Relaxed structures: amorphous SiO2/HfO2 with an oxide layer of 75% Tc and 25% Ti

Each slab has the added oxide between SiO2 below and HfO2 above. Learned potentials melted, quenched and relaxed it. DFT then relaxed only its middle, for up to 12 steps.

A slab (Hf24O121Si24Tc6Ti2), relaxed in r2SCAN:
177
Lattice="10.5 0 0 0 10.5 0 0 0 32" pbc="T T F"
O 3.003 5.303 5.419
O 2.218 7.992 5.453
O 0.328 6.162 5.652
O 0.389 10.054 5.689
O 3.007 0.001 5.982
O 3.948 2.685 5.973
Si 1.937 6.441 5.957
O 8.006 0.011 6.11
O 5.602 4.932 6.199
O 9.13 8.247 6.178
Si 1.809 9.397 6.215
Si 4.059 4.326 6.265
O 8.254 5.712 6.417
Si 9.542 6.713 6.53
Si 9.46 9.825 6.473
Si 3.913 1.186 6.692
O 5.473 0.71 6.848
Si 6.841 5.403 7.197
Si 6.946 0.243 7.354
O 2.064 6.485 7.582
O 3.537 4.511 7.746
O 1.465 8.93 7.777
O 6.519 6.773 8.02
O 9.767 10.467 7.963
O 3.166 1.264 8.137
O 10.076 6.903 8.057
O 6.835 9.361 8.224
O 7.665 1.368 8.305
O 7.048 4.171 8.252
Si 1.074 7.456 8.418
Si 9.141 1.09 8.979
Si 6.793 7.977 9.079
O 10.055 2.446 9.215
Si 3.435 4.189 9.287
Si 3.092 0.629 9.648
O 2.064 3.384 9.571
O 4.814 3.398 9.559
O 3.616 9.587 9.572
Si 6.355 3.838 9.671
O 1.15 7.301 10.014
O 8.082 7.766 10.048
O 5.569 7.986 10.118
Si 0.553 3.323 10.173
O 3.467 5.543 10.151
O 1.576 0.58 10.286
O 8.911 0.366 10.39
O 0.055 4.853 10.406
O 6.443 5.22 10.512
O 7.036 2.674 10.586
O 3.995 1.342 10.801
Si 4.383 8.823 10.776
Si 0.568 6.234 11.114
O 0.655 2.608 11.627
Si 3.383 6.186 11.629
O 3.45 7.787 11.572
Si 8.36 7.659 11.654
Si 1.218 1.087 11.812
O 9.81 6.933 11.858
O 4.904 9.865 11.891
Si 8.931 0.173 11.981
Si 6.296 5.444 12.105
O 1.837 5.889 12.119
Si 6.884 2.5 12.19
O 8.371 9.171 12.284
Si 4.194 0.765 12.432
O 7.234 6.739 12.432
O 10.482 0.256 12.475
O 4.699 5.649 12.469
O 8.059 1.432 12.628
O 2.547 1.005 12.723
O 5.513 1.835 12.81
O 6.854 4.043 12.781
O 4.339 0.235 14.085
O 9.328 3.925 14.097
O 10.162 8.337 14.409
Ti 5.803 0.925 14.9
O 6.893 10.207 14.98
O 7.114 2.565 15.204
Tc 8.766 3.078 15.42
O 9.735 1.733 15.642
Tc 10.386 8.073 16.03
O 1.509 8.199 16.395
O 5.435 5.332 16.511
O 9.792 6.494 16.497
O 5.066 1.049 16.77
O 8.896 4.137 16.852
O 9.439 9.249 17.045
O 2.342 0.977 17.413
O 4.881 7.682 17.753
Tc 5.54 6.159 17.965
Tc 3.883 1.095 18.063
Ti 9.191 5.475 18.227
O 7.277 6.36 18.339
O 9.957 2.185 18.494
O 7.31 1.711 18.762
O 4.019 2.566 18.864
O 9.719 7.404 18.888
Tc 9.335 9.083 18.97
O 0.064 4.97 19.113
O 4.565 5.294 19.137
O 7.733 9.676 19.158
O 4.114 10.301 19.222
O 7.99 4.202 19.266
O 0.257 10.09 19.282
Tc 8.634 2.472 19.453
O 8.855 1.158 20.831
O 9.33 3.494 21.047
O 2.314 3.644 21.006
O 9.317 8.998 21.002
O 5.845 3.627 21.088
O 2.299 6.109 21.058
O 9.229 6.089 21.138
O 2.364 8.848 21.051
O 5.775 8.87 21.086
O 2.309 0.863 21.158
O 5.81 0.862 21.183
O 5.901 6.12 21.168
Hf 0.644 4.845 21.261
Hf 4.078 4.807 21.265
Hf 0.777 9.996 21.366
Hf 7.387 10.042 21.415
Hf 4.074 10.065 21.392
Hf 7.498 4.841 21.457
Hf 2.315 2.281 22.578
Hf 5.779 2.251 22.623
Hf 2.338 7.418 22.583
Hf 9.316 7.431 22.624
Hf 5.789 7.469 22.622
Hf 9.3 2.207 22.689
O 0.537 3.354 22.787
O 4.044 3.364 22.793
O 0.564 8.551 22.793
O 7.584 8.572 22.814
O 7.583 3.351 22.886
O 4.047 8.585 22.87
O 0.399 0.776 22.958
O 0.553 6.031 23.009
O 4.052 6.031 22.994
O 4.049 0.825 23.068
O 7.616 0.77 23.071
O 7.575 6.059 23.11
O 2.297 1.933 24.743
O 5.794 1.934 24.739
O 9.296 1.935 24.74
O 2.298 7.181 24.726
O 5.801 7.184 24.725
O 9.304 7.181 24.724
O 2.301 4.651 24.926
O 5.799 4.654 24.918
O 9.3 4.653 24.924
O 2.299 9.906 24.93
O 5.798 9.908 24.934
O 9.301 9.907 24.928
Hf 0.549 0.522 25.222
Hf 4.048 0.523 25.226
Hf 7.55 0.523 25.223
Hf 0.551 5.768 25.206
Hf 4.05 5.77 25.205
Hf 7.55 5.772 25.204
Hf 2.3 3.186 26.324
Hf 5.799 3.189 26.32
Hf 9.298 3.187 26.322
Hf 2.299 8.43 26.314
Hf 5.8 8.432 26.316
Hf 9.301 8.43 26.312
O 0.545 1.888 26.697
O 4.051 1.891 26.7
O 7.547 1.893 26.695
O 0.55 4.331 26.74
O 4.051 4.335 26.74
O 7.546 4.337 26.738
O 0.549 7.132 26.682
O 4.053 7.138 26.677
O 7.552 7.139 26.677
O 0.549 9.575 26.744
O 4.046 9.578 26.749
O 7.552 9.579 26.744

A slab (Hf24O121Si24Tc6Ti2), relaxed in r2SCAN:
177
Lattice="10.5 0 0 0 10.5 0 0 0 31" pbc="T T F"
O 7.656 1.917 5.131
O 2.867 2.865 5.096
O 5.545 3.432 5.062
O 0.218 3.483 5.058
O 0.972 0.906 5.194
O 0.403 8.743 5.251
O 8.999 10.304 5.251
O 10.279 6.094 5.368
O 8.203 4.44 5.467
Si 1.363 2.436 5.585
Si 7.058 3.302 5.679
Si 9.795 4.607 5.818
O 2.228 7.192 5.781
Si 0.024 10.211 5.772
Si 4.264 2.882 5.942
Si 7.805 0.562 5.996
Si 0.621 7.326 5.991
O 6.435 10.212 5.992
O 4.045 9.175 6.241
O 4.459 1.349 6.471
Si 3.308 7.849 6.79
Si 5.028 10.358 6.774
O 4.31 6.599 7.08
O 1.403 2.57 7.206
O 4.238 3.925 7.199
O 6.815 3.069 7.25
O 10.083 4.404 7.43
O 0.079 10.281 7.41
O 8.265 0.832 7.541
O 2.075 5.135 7.611
O 0.199 7.421 7.576
Si 3.682 5.298 7.833
Si 1.043 3.939 8.006
O 2.537 8.238 8.178
O 5.268 10.115 8.353
Si 9.358 0.05 8.462
Si 6.472 3.217 8.783
Si 1.137 7.77 8.852
O 8.658 9.137 8.872
O 6.517 4.797 9.133
O 5.07 2.54 9.257
O 3.925 5.604 9.41
O 1.206 3.583 9.551
O 7.609 2.51 9.695
O 9.839 0.881 9.77
O 1.246 6.47 9.833
O 0.654 8.904 9.92
Si 5.188 9.656 9.902
O 7.797 6.852 9.954
O 4.445 8.223 10.036
Si 7.975 8.451 10.168
Si 6.987 5.555 10.485
O 6.664 9.335 10.494
Si 4.332 6.694 10.561
O 4.507 0.399 10.712
Si 4.661 2.028 10.746
Si 1.727 3.356 11.062
O 3.264 2.784 11.159
Si 7.506 2.793 11.294
O 5.69 6.155 11.251
Si 10.063 1.193 11.359
O 7.719 4.431 11.439
Si 1.62 6.349 11.416
O 8.959 8.536 11.436
Si 0.045 8.812 11.446
O 0.727 2.258 11.676
O 5.949 2.429 11.7
O 3.173 6.702 11.678
O 1.471 4.781 11.837
O 8.665 1.852 11.949
O 0.108 10.317 12.071
O 0.752 7.522 12.174
O 2.919 9.428 13.222
O 5.293 0.628 13.979
O 6.667 2.927 14.489
Tc 3.076 9.222 14.876
Tc 5.866 1.639 15.198
O 4.62 8.685 15.233
O 1.592 3.044 15.351
O 1.929 7.999 15.391
O 2.702 0.218 15.747
O 7.521 6.345 15.836
O 9.073 3.987 15.95
O 4.454 2.203 16.131
O 6.961 0.755 16.177
Ti 0.533 4.277 16.166
O 10.382 6.134 16.205
Hf 2.493 2.059 16.78
Tc 7.977 5.083 16.816
O 2.143 5.244 16.84
Ti 1.284 6.879 16.976
O 6.601 4.188 17.116
O 1.006 0.885 17.704
O 3.404 7.861 17.663
O 0.564 3.474 17.752
O 0.625 8.81 17.772
O 8.625 2.049 18.017
O 5.906 6.881 18.17
O 5.952 1.379 18.394
O 8.54 5.667 18.403
O 3.052 2.939 18.513
O 8.017 9.739 18.584
Tc 7.55 0.945 18.656
O 1.114 6.523 18.736
Tc 4.403 7.151 18.827
Tc 1.196 10.025 18.828
O 2.957 10.355 18.8
Hf 1.684 4.611 19
O 3.698 5.662 19.24
O 10.444 0.079 20.06
O 1.837 8.758 20.168
O 5.38 3.797 20.291
O 10.496 4.724 20.274
O 4.62 8.202 20.297
O 7.766 0.974 20.438
Hf 3.86 2.617 20.394
Hf 8.974 6.098 20.412
O 4.872 0.801 20.604
O 9.925 7.898 20.552
O 7.412 7.698 20.673
Hf 8.565 9.388 20.761
O 2.357 3.92 20.864
O 2.303 1.199 21.027
Hf 3.36 9.937 21.011
O 7.677 5.195 21.443
O 2.006 6.316 22.044
Hf 0.884 7.873 22.029
Hf 0.662 0.809 22.095
Hf 6.221 1.05 22.144
Hf 6.114 4.253 22.061
Hf 0.883 4.598 22.099
Hf 5.935 7.93 22.06
O 7.167 9.689 22.194
O 7.258 2.626 22.426
O 9.827 9.733 22.449
O 4.613 2.585 22.521
O 0.002 2.65 22.465
O 5.13 6.155 22.484
O 9.976 6.162 22.477
O 4.654 9.503 22.535
O 1.949 9.632 22.469
O 0.644 0.889 24.184
O 5.893 0.888 24.182
O 0.645 4.39 24.185
O 5.895 4.39 24.184
O 0.645 7.888 24.183
O 5.895 7.888 24.184
O 3.366 0.887 24.378
O 8.617 0.886 24.377
O 3.366 4.385 24.379
O 8.617 4.386 24.379
O 3.367 7.884 24.379
O 8.616 7.886 24.379
Hf 4.48 2.635 24.667
Hf 9.732 2.635 24.667
Hf 4.481 6.136 24.668
Hf 9.731 6.137 24.668
Hf 4.48 9.636 24.666
Hf 9.73 9.636 24.666
Hf 1.894 0.884 25.767
Hf 7.144 0.884 25.767
Hf 1.894 4.384 25.77
Hf 7.145 4.384 25.769
Hf 1.895 7.883 25.769
Hf 7.144 7.884 25.767
O 0.598 2.638 26.141
O 5.849 2.638 26.139
O 0.598 6.14 26.143
O 5.848 6.138 26.143
O 0.599 9.638 26.141
O 5.848 9.639 26.14
O 3.04 2.634 26.193
O 8.29 2.634 26.192
O 3.039 6.132 26.192
O 8.289 6.134 26.191
O 3.04 9.634 26.19
O 8.29 9.634 26.19

A slab (Hf24O121Si24Tc6Ti2), relaxed in r2SCAN:
177
Lattice="10.5 0 0 0 10.5 0 0 0 31" pbc="T T F"
O 1.528 5.65 5.007
O 10.086 7.745 5.107
O 4.692 8.739 5.148
O 2.357 2.89 5.209
O 7.409 8.107 5.195
O 2.846 0.21 5.256
O 0.362 1.265 5.282
O 3.949 4.829 5.632
O 2.122 8.178 5.627
Si 0.961 7.053 5.689
O 8.904 10.155 5.676
Si 1.901 1.433 5.77
Si 2.369 4.428 5.762
Si 8.849 8.543 5.828
O 8.444 2.309 5.908
O 6.804 4.389 5.921
Si 3.306 9.261 5.854
Si 5.981 8.136 5.958
Si 9.491 1.085 6.128
Si 5.364 5.053 6.402
O 5.612 6.641 6.442
Si 8.04 3.655 6.731
O 9.398 4.539 6.983
O 1.598 4.3 7.218
O 0.579 6.617 7.206
O 6.166 9.104 7.266
O 1.927 1.31 7.403
O 8.875 8.168 7.402
O 3.611 9.394 7.454
O 9.86 1.13 7.715
Si 0.256 5.11 7.721
O 5.057 4.369 7.833
O 7.438 3.297 8.208
Si 4.966 9.235 8.345
Si 0.757 1.27 8.52
Si 6.075 3.782 8.935
Si 8.914 8.188 8.993
O 4.961 7.851 9.198
O 0.043 5.142 9.317
O 5.138 10.416 9.438
O 0.863 2.578 9.46
O 0.821 0.075 9.612
O 10.428 8.029 9.558
O 8.284 9.568 9.575
O 8.01 7.009 9.667
O 5.339 2.611 9.759
O 6.333 4.957 9.997
O 2.56 7.965 10.018
Si 4.063 7.732 10.542
Si 1.097 7.929 10.672
O 2.996 3.117 10.919
Si 0.038 5.287 10.941
Si 1.438 2.756 10.97
Si 5.248 10.358 11.075
Si 0.481 0.097 11.219
Si 4.527 2.692 11.163
O 4.261 6.256 11.162
Si 8.201 9.741 11.194
Si 8.022 6.786 11.296
Si 5.581 5.342 11.381
O 0.977 6.507 11.41
O 4.514 8.971 11.521
O 9.41 0.234 11.603
O 0.588 3.943 11.632
O 9.081 5.598 11.553
O 6.781 10.373 11.582
O 4.574 1.18 11.747
O 0.991 9.159 11.734
O 1.233 1.39 11.831
O 8.4 8.268 11.882
O 5.171 3.91 12.056
O 6.674 6.314 12.072
O 2.809 7.518 13.486
O 2.491 10.24 14.435
Tc 3.294 8.605 14.697
O 4.975 8.8 14.65
O 2.257 2.906 15.197
O 3.906 5.226 15.177
Ti 2.031 1.048 15.677
Tc 2.656 4.468 16.002
O 1.291 5.444 16.004
O 2.814 7.99 16.203
O 0.351 0.792 16.303
O 3.004 0.803 17.061
O 6.606 10.34 17.34
O 5.459 7.888 17.386
O 3.154 4.145 17.628
O 5.875 4.563 17.657
O 8.845 6.273 17.813
Ti 10.455 0.608 18.06
Tc 5.926 9.18 18.333
O 8.884 1.369 18.398
O 0.797 7.052 18.455
O 9.746 9.327 18.477
O 4.601 2.178 18.574
O 8.166 3.807 18.697
O 0.327 4.412 18.653
O 1.501 9.92 18.723
Tc 5.065 3.854 18.933
Tc 9.267 5.103 18.92
O 1.125 1.868 18.956
O 4.488 9.847 19.091
Hf 2.964 0.913 19.179
Tc 0.547 8.414 19.377
O 7.163 8.536 19.447
O 4.224 5.025 19.784
Hf 8.056 2.033 20.066
O 6.303 3.422 20.25
O 6.785 0.53 20.534
Hf 1.124 3.341 20.482
O 1.908 8.249 20.516
O 2.963 2.515 20.596
O 9.219 5.628 20.593
O 9.84 8.074 20.736
O 1.838 5.136 20.843
O 9.339 0.361 20.942
O 9.656 2.902 20.948
O 2.734 0.124 21.086
Hf 8.055 9.241 21.189
O 6.105 5.862 21.407
O 6.087 9.082 21.903
O 7.583 2.285 22.303
Hf 6.219 4.053 22.318
O 1.095 2.382 22.388
Hf 2.39 9.068 22.369
Hf 6.117 0.652 22.471
Hf 2.974 1.594 22.485
O 4.89 2.321 22.467
Hf 2.513 5.905 22.503
Hf 9.724 6.466 22.534
O 3.812 7.569 22.49
Hf 9.729 1.433 22.563
O 8.062 7.638 22.555
Hf 5.91 7.255 22.68
O 1.05 7.491 22.664
O 7.993 10.384 23.048
O 4.316 4.923 23.058
O 7.874 4.954 23.105
O 0.682 5.067 23.121
O 0.884 10.336 23.058
O 4.124 10.366 23.096
O 2.582 1.085 24.682
O 6.084 1.088 24.681
O 9.581 1.087 24.68
O 2.583 6.335 24.677
O 6.082 6.337 24.679
O 9.584 6.335 24.68
O 2.584 3.809 24.877
O 6.084 3.81 24.875
O 9.586 3.809 24.876
O 2.585 9.059 24.878
O 6.084 9.061 24.876
O 9.589 9.06 24.878
Hf 0.835 4.923 25.164
Hf 4.335 4.924 25.163
Hf 7.835 4.924 25.162
Hf 0.837 10.174 25.167
Hf 4.335 10.174 25.166
Hf 7.836 10.174 25.164
Hf 2.585 2.338 26.266
Hf 6.085 2.338 26.265
Hf 9.585 2.337 26.265
Hf 2.584 7.586 26.264
Hf 6.084 7.588 26.264
Hf 9.586 7.587 26.264
O 0.833 1.046 26.637
O 4.335 1.045 26.637
O 7.835 1.042 26.637
O 0.837 6.295 26.634
O 4.333 6.294 26.634
O 7.833 6.292 26.634
O 0.835 3.487 26.694
O 4.335 3.486 26.691
O 7.835 3.483 26.687
O 0.835 8.736 26.696
O 4.335 8.735 26.692
O 7.835 8.732 26.688

A slab (Hf24O121Si24Tc6Ti2), relaxed in r2SCAN:
177
Lattice="10.5 0 0 0 10.5 0 0 0 32" pbc="T T F"
O 2.196 9.582 5.405
O 3.457 1.497 5.544
O 4.907 9.695 5.563
O 2.229 6.995 5.69
O 3.56 4.339 5.787
O 10.252 8.343 5.92
Si 3.481 10.419 5.975
Si 1.383 8.343 6.123
O 7.583 8.795 6.175
Si 3.714 2.834 6.474
Si 2.72 5.62 6.454
Si 6.082 9.27 6.64
O 10.402 2.577 6.685
O 9.355 0.16 6.76
O 1.267 4.969 6.774
Si 9.071 9.065 6.831
O 5.261 2.635 6.994
Si 0.986 3.529 7.448
O 6.335 0.138 7.455
Si 9.438 1.567 7.541
O 5.471 8.047 7.503
O 2.467 2.821 7.571
O 3.37 10.364 7.615
O 7.912 2.169 7.693
O 3.667 6.087 7.7
O 1.453 8.596 7.729
Si 6.341 1.71 7.81
O 9.073 8.654 8.419
Si 4.519 7.212 8.512
Si 2.511 9.425 8.633
O 0.241 3.894 8.822
O 10.253 1.353 8.934
O 9.43 6.233 9.16
O 3.45 8.221 9.223
O 5.595 6.303 9.346
O 6.019 1.701 9.399
O 7.84 4.425 9.431
Si 9.491 4.696 9.63
Si 9.488 7.745 9.709
O 1.804 10.342 9.741
Si 6.514 5.183 10.106
Si 0.536 0.766 10.206
O 0.51 7.907 10.317
O 5.529 3.965 10.529
Si 6.078 2.471 10.795
O 8.364 8.034 10.863
O 1.086 2.035 11.027
O 9.792 4.576 11.216
O 10.097 10.407 11.226
O 6.997 5.921 11.451
O 7.554 2.548 11.55
Si 1.47 7.606 11.62
O 3.088 7.725 11.594
O 5.73 8.279 11.609
Si 7.158 7.485 11.834
O 5.253 1.682 11.916
O 1.317 6.046 11.975
Si 4.29 8.511 12.319
O 3.869 10.064 12.358
Si 0.178 5.023 12.515
Si 1.337 2.198 12.623
O 1.013 8.72 12.716
Si 10.484 10.015 12.783
Si 4.156 1.056 12.897
O 2.912 2.055 12.871
O 0.877 3.669 13.086
O 0.654 0.898 13.359
Tc 7.533 2.502 13.43
O 7.515 7.544 13.385
O 9.892 5.908 13.613
O 9.371 9.469 13.771
O 7.34 0.923 13.948
O 4.372 7.96 13.867
O 8.997 3.062 14.015
O 6.297 3.469 14.047
O 4.622 0.968 14.443
Hf 9.161 7.56 14.426
O 3.05 5.685 15.088
Tc 4.123 6.955 15.389
O 0.564 8.369 15.696
Si 3.808 1.21 15.809
O 2.648 10.488 15.83
O 3.022 2.61 15.876
O 5.59 6.314 15.881
O 6.013 9.398 16.1
O 8.453 7.137 16.187
O 10.442 0.419 16.482
Tc 1.14 9.765 16.544
O 3.465 7.91 16.63
O 7.423 1.125 17.003
O 4.773 1.05 17.093
Tc 6.6 10.238 17.44
Ti 2.733 3.484 17.479
O 1.174 4.261 17.748
O 7.851 9.142 18.05
O 3.903 4.713 18.096
Hf 8.049 7.052 18.069
O 1.372 9.406 18.171
O 6.419 6.174 18.628
O 2.867 2.087 18.66
O 9.383 5.792 18.698
O 5.628 10.305 18.949
Ti 4.497 1.408 19.073
Hf 0.656 5.383 19.265
O 5.595 2.808 19.395
Hf 5.246 4.892 19.531
O 1.618 7.023 19.82
O 9.096 7.933 19.937
O 6.286 8.223 20.505
O 4.388 6.497 20.825
O 4.344 1.06 20.937
O 0.548 4.468 20.968
O 6.717 4.575 21.07
O 4.103 4.014 21.191
O 3.707 8.934 21.345
O 0.277 9.445 21.335
O 7.985 9.751 21.344
O 7.471 1.931 21.53
Hf 1.739 7.981 21.505
Hf 5.667 2.592 21.608
Tc 9.062 8.354 21.602
Tc 5.185 7.874 21.7
O 7.99 7.091 22.23
O 10.444 7.073 22.21
O 2.322 6.427 22.64
Hf 3.83 0.152 22.764
O 2.217 1.244 22.761
Hf 0.54 5.117 22.793
Hf 3.82 5.084 22.804
Hf 7.327 5.174 22.817
Hf 7.703 0.576 22.911
Hf 0.532 0.246 22.956
O 5.541 6.515 22.97
O 5.58 9.022 23.117
O 5.587 1.175 23.155
O 9.459 1.393 23.172
O 9.142 4.448 23.241
O 5.692 3.927 23.348
O 2.135 9.23 23.308
O 2.18 4.012 23.379
O 9.225 9.261 23.365
O 3.928 5.15 24.99
O 0.429 5.151 24.989
O 7.431 5.152 24.989
O 0.429 10.399 24.971
O 3.925 10.398 24.971
O 7.428 10.399 24.973
O 0.43 2.628 25.18
O 3.933 2.625 25.179
O 7.432 2.627 25.181
O 0.429 7.873 25.172
O 3.93 7.873 25.174
O 7.43 7.873 25.172
Hf 2.182 3.742 25.475
Hf 5.681 3.742 25.476
Hf 9.181 3.743 25.475
Hf 2.18 8.99 25.456
Hf 5.681 8.99 25.455
Hf 9.181 8.989 25.456
Hf 0.431 1.153 26.558
Hf 3.931 1.151 26.558
Hf 7.432 1.153 26.56
Hf 0.43 6.409 26.568
Hf 3.93 6.41 26.569
Hf 7.429 6.41 26.57
O 2.178 5.117 26.944
O 5.68 5.118 26.944
O 9.179 5.117 26.945
O 2.181 10.364 26.924
O 5.679 10.364 26.922
O 9.183 10.362 26.923
O 2.181 2.303 26.995
O 5.683 2.302 26.998
O 9.181 2.302 26.997
O 2.179 7.559 26.989
O 5.68 7.56 26.991
O 9.18 7.559 26.991

A slab (Hf24O121Si24Tc6Ti2), relaxed in r2SCAN:
177
Lattice="10.5 0 0 0 10.5 0 0 0 32" pbc="T T F"
O 2.8 1.732 5.399
O 3.78 4.45 5.493
O 2.109 9.531 5.632
O 5.702 6.305 5.748
O 2.849 6.98 5.825
Si 4.111 5.93 6.144
Si 3.501 2.99 6.182
O 8.087 7.658 6.218
Si 2.239 0.499 6.33
O 0.204 7.961 6.53
Si 1.842 8.138 6.474
O 8.111 5.045 6.62
Si 7.133 6.383 6.62
O 4.866 2.257 6.672
O 9.102 10.183 6.735
O 0.777 1.049 6.757
O 8.94 2.442 7.045
Si 9.228 8.556 6.987
Si 9.775 1.052 7.344
O 2.535 3.349 7.447
O 3.264 0.193 7.612
Si 8.142 3.76 7.646
O 4.159 5.885 7.767
O 6.579 3.515 7.924
O 2.259 8.384 8.043
Si 5.511 2.351 8.146
O 6.653 6.576 8.162
O 4.837 8.443 8.176
Si 3.508 9.333 8.505
Si 5.133 6.892 8.611
O 8.918 8.432 8.578
O 6.283 1.079 8.792
O 9.939 0.973 8.964
Si 2.794 3.078 9.016
O 4.367 2.756 9.215
O 8.663 4.085 9.156
O 1.892 1.85 9.505
O 2.329 4.399 9.834
Si 0.515 1.285 10.111
O 3.657 9.661 10.065
O 4.862 6.623 10.154
Si 8.61 8.631 10.154
Si 6.901 0.859 10.304
O 8.016 10.162 10.384
Si 7.82 3.837 10.547
O 6.317 4.463 10.591
O 7.603 2.241 10.769
O 7.384 7.765 10.779
O 9.935 8.055 10.927
O 0.931 10.439 10.895
O 5.591 0.584 11.235
O 10.399 2.333 11.181
Si 5.297 5.512 11.262
Si 2.368 4.905 11.374
O 1.625 6.374 11.458
Si 4.433 9.967 11.465
O 8.646 4.592 11.703
O 3.919 4.934 11.833
Si 0.454 7.398 12.024
O 5.249 8.729 12.106
Si 6.573 7.802 12.191
O 1.778 3.724 12.324
Si 1.561 10.273 12.387
O 3.19 10.369 12.432
O 6.042 6.293 12.463
Si 0.592 2.656 12.622
O 1.092 8.731 12.777
O 10.128 6.359 13
Si 9.296 4.935 13.135
O 1.054 1.164 13.181
O 7.557 8.142 13.438
O 10.101 3.562 13.557
O 8.209 5.319 14.273
O 3.376 4.435 14.692
Ti 7.983 7.032 14.845
O 3.932 6.998 15.041
O 5.042 9.426 15.093
O 2.242 9.426 15.33
O 1.292 5.854 15.868
O 9.348 7.375 15.891
O 8.115 9.884 15.88
O 6.473 7.118 15.989
Tc 4.902 8.009 15.963
Tc 2.467 4.608 16.066
O 1.676 3.134 16.292
O 0.327 0.165 16.725
O 6.929 1.656 16.717
Tc 1.638 9.653 16.874
Tc 7.408 0.127 17.224
O 9.826 2.538 17.492
O 3.534 4.897 17.478
Hf 10.114 6.527 17.506
O 3.966 8.177 17.451
O 8.714 5.098 17.59
O 1.106 8.144 17.566
O 6.079 9.358 17.557
O 2.831 10.496 17.896
O 0.876 4.889 18.264
O 8.623 0.214 18.402
Tc 0.401 3.217 18.569
O 5.865 3.563 18.647
O 1.721 2.238 18.832
Hf 4.54 9.885 18.875
Hf 7.407 4.729 18.956
O 5.864 6.046 19.017
O 9.318 7.414 19.01
O 5.948 0.799 19.103
Ti 4.479 4.673 19.126
O 9.999 3.371 20.125
O 4.049 3.277 20.33
O 4.436 8.533 20.311
O 3.945 0.516 20.607
O 7.599 3.062 20.579
O 10.459 0.965 20.738
Hf 5.48 1.869 20.739
O 4.076 5.71 20.708
O 7.632 5.681 20.75
O 0.339 6.037 20.789
O 7.339 8.26 20.828
O 7.756 0.686 20.869
Hf 5.679 7.094 21.001
Hf 9.21 7.137 20.972
Tc 9.034 1.864 21.259
O 2.049 8.808 21.823
O 1.986 3.456 21.971
O 9.456 8.813 22.108
Hf 3.703 4.39 22.205
Hf 3.821 9.741 22.168
O 5.647 3.372 22.304
Hf 0.605 4.815 22.272
Hf 7.304 9.64 22.302
Hf 0.65 10.022 22.297
Hf 7.349 4.469 22.37
O 5.767 0.628 22.524
O 9.221 3.192 22.489
O 5.555 8.576 22.563
O 5.876 5.918 22.716
O 2.256 0.619 22.828
O 9.124 0.743 22.799
O 2.256 5.831 22.828
O 9.127 5.844 22.776
O 0.46 4.713 24.403
O 3.961 4.713 24.399
O 7.461 4.712 24.401
O 0.46 9.963 24.399
O 3.962 9.961 24.4
O 7.46 9.962 24.401
O 0.461 1.99 24.597
O 3.961 1.988 24.596
O 7.462 1.989 24.597
O 0.462 7.241 24.593
O 3.961 7.239 24.597
O 7.463 7.238 24.597
Hf 2.21 0.877 24.882
Hf 5.711 0.876 24.884
Hf 9.21 0.878 24.884
Hf 2.211 6.127 24.885
Hf 5.711 6.127 24.885
Hf 9.212 6.126 24.884
Hf 0.461 3.462 25.985
Hf 3.961 3.462 25.983
Hf 7.461 3.464 25.985
Hf 0.462 8.712 25.983
Hf 3.962 8.713 25.984
Hf 7.463 8.711 25.984
O 2.21 2.316 26.407
O 5.711 2.316 26.409
O 9.212 2.318 26.409
O 2.214 4.757 26.357
O 5.707 4.757 26.358
O 9.208 4.758 26.359
O 2.21 7.566 26.409
O 5.712 7.566 26.409
O 9.214 7.566 26.409
O 2.209 10.007 26.355
O 5.711 10.007 26.357
O 9.21 10.007 26.357
